Relaxed surfaces of MnAl3 (P-6m2)

Miller indices refer to the conventional cell with roughly a = 7.7 Å, c = 7.9 Å. A slab's termination, or an adsorbate's site, needn't be the most stable one. Unless it was free, the lattice is the bulk crystal's, which may come from another functional.

A (21-30) slab (105 Al and 35 Mn atoms, net moment 16.9 μB), relaxed in r2SCAN with the first 48 atoms held:
140
Lattice="8.0421 0 0 0 20.5116 0 0 0 26.8232" pbc="T T F"
Mn 0 13.086 11.34
Al 4.021 4.697 11.386
Al 2.4 12.045 11.54
Al 5.642 12.045 11.54
Al 1.622 20.31 11.652
Al 6.42 20.31 11.652
Mn 4.021 10.256 11.884
Al 4.021 18.464 11.873
Mn 0 1.987 12.07
Al 0 8.537 12.215
Mn 0 15.694 12.243
Mn 4.021 0.418 12.367
Al 4.021 7.606 12.394
Mn 4.021 14.128 12.55
Al 0 5.86 12.73
Al 0 18.154 12.768
Al 2.4 16.389 13.045
Al 5.642 16.389 13.045
Al 1.622 3.965 13.095
Al 6.42 3.965 13.095
Al 0 11.402 13.208
Mn 4.021 3.036 13.274
Al 1.622 13.818 13.444
Al 6.42 13.818 13.444
Al 2.019 1.465 13.576
Al 6.023 1.465 13.576
Al 2.4 9.66 13.606
Al 5.642 9.66 13.606
Al 4.021 12.022 13.924
Mn 0 20.412 13.877
Al 2.4 19.37 14.078
Al 5.642 19.37 14.078
Al 1.622 7.124 14.189
Al 6.42 7.124 14.189
Al 4.021 5.278 14.41
Mn 4.021 17.581 14.422
Mn 0 9.312 14.608
Mn 0 2.508 14.781
Al 0 15.862 14.753
Mn 4.021 7.744 14.905
Al 4.021 14.932 14.932
Mn 4.021 0.942 15.088
Al 0 4.968 15.305
Al 0 13.186 15.268
Al 2.4 3.203 15.583
Al 5.642 3.203 15.583
Al 1.622 11.291 15.633
Al 6.42 11.291 15.633
Al 0 11.891 6.933
Al 0 14.462 7.148
Mn 0 0.564 7.425
Mn 4.021 6.128 7.425
Al 4.021 13.448 7.416
Mn 4.021 20.363 7.388
Al 0 3.29 7.74
Al 1.816 19.151 7.724
Al 6.226 19.151 7.724
Al 0 17.121 7.942
Al 2.257 1.672 8.072
Al 5.785 1.672 8.072
Al 1.528 10.064 8.084
Al 6.514 10.064 8.084
Al 1.881 7.362 8.233
Al 6.161 7.362 8.233
Mn 4.021 8.825 8.175
Al 2.473 15.507 8.518
Al 5.57 15.507 8.518
Mn 0 5.701 8.77
Al 2.299 4.595 8.888
Al 5.743 4.595 8.888
Al 4.021 18.075 8.862
Al 1.487 12.895 9.045
Al 6.555 12.895 9.045
Mn 4.021 2.885 9.294
Al 4.021 11.148 9.296
Mn 0 15.179 9.605
Mn 0 8.372 9.677
Al 0 19.327 9.657
Al 0 1.403 9.787
Al 4.021 0.244 9.904
Mn 4.021 13.611 9.894
Mn 4.021 6.807 10.002
Al 0 10.809 10.291
Al 2.397 9.039 10.475
Al 5.645 9.039 10.475
Al 1.52 17.27 10.497
Al 6.522 17.27 10.497
Mn 4.021 16.247 10.638
Al 0 4.05 10.665
Al 1.58 6.478 10.772
Al 6.462 6.478 10.772
Al 2.008 14.677 11.024
Al 6.034 14.677 11.024
Al 2.404 2.331 11.061
Al 5.638 2.331 11.061
Al 0 18.701 15.69
Mn 4.021 10.368 15.846
Al 1.497 0.566 16.093
Al 6.545 0.566 16.093
Al 2.025 8.776 16.145
Al 6.017 8.776 16.145
Al 2.4 17.039 16.162
Al 5.642 17.039 16.162
Mn 0 7.204 16.378
Al 4.021 19.416 16.443
Al 2.374 6.168 16.638
Al 5.668 6.168 16.638
Al 1.603 14.564 16.743
Al 6.439 14.564 16.743
Al 4.021 12.668 16.92
Mn 4.021 4.397 16.983
Al 0 2.77 17.143
Mn 0 16.723 17.192
Mn 0 9.78 17.282
Al 4.021 1.825 17.502
Mn 4.021 15.166 17.468
Mn 4.021 8.383 17.749
Al 0 12.268 17.925
Al 1.608 18.839 18.076
Al 6.434 18.839 18.076
Al 2.31 10.544 18.186
Al 5.732 10.544 18.186
Mn 4.021 17.732 18.262
Al 0 5.469 18.359
Al 0 0.412 18.489
Al 2.252 3.959 18.63
Al 5.79 3.959 18.63
Al 1.436 7.884 18.591
Al 6.606 7.884 18.591
Al 2.024 16.247 18.827
Al 6.018 16.247 18.827
Al 4.021 6.143 18.91
Mn 0 14.664 18.908
Al 2.323 13.516 19.116
Al 5.719 13.516 19.116
Al 4.021 20.097 19.231
Al 2.153 1.439 19.5
Al 5.889 1.439 19.5
Mn 0 2.981 19.579
Mn 4.021 11.741 19.558
